Relaxed surfaces of NiIrGe2 (Pmn21)

Miller indices refer to the conventional cell with roughly a = 3.6 Å, b = 5.4 Å, c = 6.0 Å. A slab's termination, or an adsorbate's site, needn't be the most stable one. Unless it was free, the lattice is the bulk crystal's, which may come from another functional.

A (001) slab (12 Ge, 6 Ir and 6 Ni atoms), relaxed in r2SCAN+rVV10 with the first 11 atoms held:
24
Lattice="3.5728 0 0 0 5.3284 0 0 0 31.4818" pbc="T T F"
Ge 1.786 3.001 12.182
Ge 0 5.038 13.23
Ni 1.786 1.325 13.904
Ir 1.786 3.973 14.521
Ge 0 2.327 15.217
Ge 1.786 0.291 16.264
Ni 0 4.004 16.939
Ir 0 1.356 17.556
Ge 1.786 3.001 18.252
Ge 0 5.038 19.299
Ni 1.786 1.325 19.974
Ge 0 5.14 7.292
Ni 1.786 1.289 7.992
Ir 1.786 3.985 8.395
Ge 0 2.365 9.095
Ge 1.786 0.218 10.213
Ni 0 3.991 10.917
Ir 0 1.346 11.437
Ir 1.786 3.971 20.589
Ge 0 2.329 21.259
Ge 1.786 0.224 22.415
Ni 0 4.053 22.97
Ir 0 1.422 23.531
Ge 1.786 3.021 24.068

A (101) slab (16 Ge, 8 Ir and 8 Ni atoms), relaxed in r2SCAN+rVV10 with the first 12 atoms held:
32
Lattice="5.3284 0 0 0 7.0431 0 0 0 25.6276" pbc="T T F"
Ni 1.325 0.92 11.112
Ni 4.004 4.441 11.112
Ir 3.973 1.451 11.425
Ir 1.356 4.973 11.425
Ge 0.291 2.954 12.31
Ge 5.038 6.475 12.31
Ge 2.327 1.145 13.318
Ge 3.001 4.667 13.318
Ni 4.004 2.629 14.191
Ni 1.325 6.15 14.191
Ir 1.356 3.16 14.504
Ir 3.973 6.682 14.504
Ge 3.032 1.239 7.354
Ge 2.296 4.761 7.354
Ni 1.293 2.701 8.197
Ni 4.035 6.222 8.197
Ir 3.928 3.277 8.303
Ir 1.401 6.798 8.303
Ge 5.029 1.223 9.178
Ge 0.3 4.745 9.178
Ge 2.382 2.97 10.259
Ge 2.947 6.491 10.259
Ge 0.267 1.16 15.372
Ge 5.062 4.682 15.372
Ge 2.988 2.885 16.444
Ge 2.34 6.406 16.444
Ni 4.006 0.861 17.265
Ni 1.323 4.383 17.265
Ir 1.331 1.411 17.518
Ir 3.997 4.932 17.518
Ge 4.943 2.87 18.291
Ge 0.385 6.392 18.291

A (011) slab (12 Ge, 6 Ir and 6 Ni atoms), relaxed in r2SCAN+rVV10 with the first 10 atoms held:
24
Lattice="3.5728 0 0 0 8.0767 0 0 0 25.4933" pbc="T T F"
Ge 1.786 6.837 10.325
Ge 0 0.891 11.164
Ir 1.786 2.5 11.942
Ge 0 4.173 11.89
Ir 0 6.569 11.977
Ni 1.786 4.732 13.549
Ni 0 0.703 13.56
Ge 1.786 7.132 13.673
Ge 1.786 2.276 14.329
Ge 0 4.407 15.169
Ge 0 5.169 7.319
Ge 0 0.505 7.775
Ir 1.786 6.855 7.962
Ir 0 2.879 8.235
Ni 1.786 1.116 9.529
Ge 1.786 3.567 9.665
Ni 0 5.243 9.659
Ir 1.786 6.02 15.946
Ge 0 7.697 15.926
Ir 0 2.026 16.039
Ni 1.786 0.34 17.331
Ni 0 4.445 17.51
Ge 1.786 2.773 17.638
Ge 1.786 6.144 18.373

A (111) slab (16 Ge, 8 Ir and 8 Ni atoms), relaxed in r2SCAN+rVV10 with the first 14 atoms held:
32
Lattice="6.4154 0 0 1.9897 6.7562 0 0 0 24.7282" pbc="T T F"
Ge 4.369 1.796 10.641
Ni 2.541 0.21 10.896
Ge 5.924 5.01 10.979
Ge 2.195 6.104 11.124
Ir 3.562 4.135 11.182
Ge 1.682 2.584 11.415
Ni 5.761 2.933 12.236
Ir 4.741 0.117 12.492
Ge 2.379 0.493 13.307
Ge 3.934 3.706 13.644
Ni 2.541 5.663 13.562
Ir 1.572 2.832 13.848
Ge 6.62 4.8 13.79
Ge 6.108 1.28 14.081
Ir 2.017 2.715 7.54
Ge 6.129 3.141 7.953
Ge 2.221 0.548 8.33
Ge 7.839 6.27 8.35
Ni 4.436 1.496 8.359
Ir 5.599 5.442 8.593
Ge 3.636 3.957 8.68
Ni 1.324 4.226 9.638
Ir 6.798 1.378 9.73
Ni 3.752 1.634 14.929
Ir 4.748 5.576 15.167
Ge 2.415 5.915 16.031
Ni 6.972 4.497 16.15
Ir 6.192 1.606 16.406
Ge 4.626 3.439 16.405
Ge 2.06 2.809 16.467
Ge 4.354 0.007 16.772
Ni 2.111 0.586 16.892
